Relaxed structures from a DFT study of these cases:
- an inhibitor layer of trimethylamine (bound by NMe3 → C3H8N* + ½ H2) on bare TiN(100)
- a full inhibitor layer of trimethylamine (bound by NMe3 → C3H8N* + ½ H2) on bare TiN(100)

They can include metastable forms and reference structures, such as a clean host or a free molecule. Learned potentials proposed many of the starting structures, and made any amorphous part.

A slab (C12H32N84Ti80), relaxed in r2SCAN+rVV10 with the first 80 atoms held:
208
Lattice="13.3585 0 0 0 13.3585 0 0 0 22.5" pbc="T T F"
N 0 0 6
N 6.679 0 6
Ti 4.676 0.668 6
Ti 11.355 0.668 6
N 2.672 1.336 6
N 9.351 1.336 6
Ti 0.668 2.004 6
Ti 7.347 2.004 6
N 5.343 2.672 6
N 12.023 2.672 6
Ti 3.34 3.34 6
Ti 10.019 3.34 6
N 1.336 4.008 6
N 8.015 4.008 6
Ti 6.011 4.676 6
Ti 12.691 4.676 6
N 4.008 5.343 6
N 10.687 5.343 6
Ti 2.004 6.011 6
Ti 8.683 6.011 6
N 0 6.679 6
N 6.679 6.679 6
Ti 4.676 7.347 6
Ti 11.355 7.347 6
N 2.672 8.015 6
N 9.351 8.015 6
Ti 0.668 8.683 6
Ti 7.347 8.683 6
N 5.343 9.351 6
N 12.023 9.351 6
Ti 3.34 10.019 6
Ti 10.019 10.019 6
N 1.336 10.687 6
N 8.015 10.687 6
Ti 6.011 11.355 6
Ti 12.691 11.355 6
N 4.008 12.023 6
N 10.687 12.023 6
Ti 2.004 12.691 6
Ti 8.683 12.691 6
Ti 0 0 8.112
Ti 6.679 0 8.112
N 4.676 0.668 8.112
N 11.355 0.668 8.112
Ti 2.672 1.336 8.112
Ti 9.351 1.336 8.112
N 0.668 2.004 8.112
N 7.347 2.004 8.112
Ti 5.343 2.672 8.112
Ti 12.023 2.672 8.112
N 3.34 3.34 8.112
N 10.019 3.34 8.112
Ti 1.336 4.008 8.112
Ti 8.015 4.008 8.112
N 6.011 4.676 8.112
N 12.691 4.676 8.112
Ti 4.008 5.343 8.112
Ti 10.687 5.343 8.112
N 2.004 6.011 8.112
N 8.683 6.011 8.112
Ti 0 6.679 8.112
Ti 6.679 6.679 8.112
N 4.676 7.347 8.112
N 11.355 7.347 8.112
Ti 2.672 8.015 8.112
Ti 9.351 8.015 8.112
N 0.668 8.683 8.112
N 7.347 8.683 8.112
Ti 5.343 9.351 8.112
Ti 12.023 9.351 8.112
N 3.34 10.019 8.112
N 10.019 10.019 8.112
Ti 1.336 10.687 8.112
Ti 8.015 10.687 8.112
N 6.011 11.355 8.112
N 12.691 11.355 8.112
Ti 4.008 12.023 8.112
Ti 10.687 12.023 8.112
N 2.004 12.691 8.112
N 8.683 12.691 8.112
N 6.684 -0.001 10.24
Ti 11.355 0.636 10.218
Ti 4.674 0.672 10.222
N 2.669 1.334 10.242
N 9.351 1.335 10.237
Ti 0.664 1.981 10.229
Ti 7.352 2.027 10.229
N 5.346 2.674 10.242
N 12.022 2.672 10.237
Ti 3.341 3.336 10.222
Ti 10.018 3.372 10.219
N 1.331 4.009 10.239
N 8.021 4.01 10.247
Ti 6.032 4.668 10.229
Ti 12.678 4.706 10.236
N 4.012 5.349 10.242
Ti 1.999 6.039 10.221
Ti 8.707 5.99 10.22
N 6.678 6.682 10.238
Ti 11.369 7.315 10.233
Ti 4.652 7.379 10.229
N 9.353 8.019 10.239
Ti 0.691 8.663 10.222
Ti 7.324 8.703 10.222
N 12.021 9.347 10.239
Ti 3.363 9.987 10.228
Ti 10.005 10.051 10.233
N 1.337 10.684 10.238
Ti 6.015 11.327 10.221
Ti 12.667 11.376 10.219
N 4.003 12.018 10.242
Ti 1.984 12.698 10.229
Ti 8.696 12.66 10.236
N 13.353 13.356 10.247
N 10.691 5.344 10.253
N 0.005 6.682 10.253
N 2.671 8.016 10.257
N 5.345 9.35 10.257
N 8.011 10.684 10.253
N 10.683 12.022 10.253
Ti 6.679 0.012 12.22
Ti 2.665 1.333 12.237
Ti 9.34 1.331 12.214
Ti 5.35 2.675 12.237
Ti 12.033 2.677 12.214
Ti 1.336 3.996 12.221
Ti 4.013 5.336 12.225
Ti 6.671 6.675 12.215
Ti 9.361 8.017 12.214
Ti 12.013 9.35 12.213
Ti 1.345 10.691 12.214
Ti 4.002 12.03 12.224
N 11.34 0.699 12.302
N 10.033 3.309 12.303
Ti 8.039 4.018 12.341
N 2.02 5.976 12.303
N 8.668 6.041 12.305
N 0.649 8.713 12.303
N 7.366 8.653 12.303
N 12.706 11.325 12.304
N 5.995 11.391 12.302
Ti 13.335 13.347 12.34
N 4.673 0.669 12.395
N 0.663 2.003 12.396
N 7.351 2.005 12.396
N 3.341 3.339 12.395
N 6.014 4.68 12.394
N 12.699 4.669 12.402
Ti 10.686 5.343 12.438
Ti 0.017 6.686 12.351
N 4.678 7.34 12.407
N 11.354 7.353 12.401
N 3.338 10.026 12.406
N 10.02 10.013 12.401
Ti 7.999 10.681 12.351
Ti 10.687 12.024 12.437
N 2 12.686 12.394
N 8.675 12.697 12.402
Ti 2.668 8.01 12.45
Ti 5.348 9.355 12.451
C 1.998 7.701 14.55
C 6.015 9.673 14.549
N 8.68 4.338 14.574
C 10.04 5.015 14.554
N 0.65 7.003 14.569
N 7.366 10.365 14.568
C 11.334 12.346 14.551
N 12.691 13.03 14.574
H 11.85 1.581 14.784
H 9.51 2.425 14.789
H 1.528 5.111 14.784
H 7.659 6.158 14.788
H 8.422 8.565 14.788
H 12.944 8.798 14.794
H 0.365 11.217 14.792
H 6.5 12.262 14.785
H 10.74 4.378 15.112
H 9.957 5.951 15.121
H 2.704 7.1 15.137
H 1.894 8.659 15.073
H 6.11 8.723 15.09
H 5.308 10.287 15.121
H 11.425 11.405 15.109
H 10.633 12.973 15.118
H 0.209 1.475 15.23
H 7.792 2.54 15.23
H 6.708 4.72 15.22
H 13.154 5.181 15.194
H 12.03 7.332 15.222
H 9.343 10.026 15.223
H 8.232 12.181 15.197
H 1.303 12.66 15.232
C 12.605 0.959 15.271
C 8.757 3.051 15.274
C 7.698 5.178 15.27
C 0.748 5.711 15.259
C 13.008 7.816 15.272
C 8.363 9.545 15.269
C 7.276 11.656 15.261
C 0.315 12.196 15.275
H 12.305 0.82 16.32
H 9.055 3.189 16.323
H 7.983 5.329 16.321
H 1.023 5.851 16.314
H 13.295 7.969 16.322
H 8.074 9.39 16.319
H 6.998 11.517 16.315
H 0.024 12.041 16.324
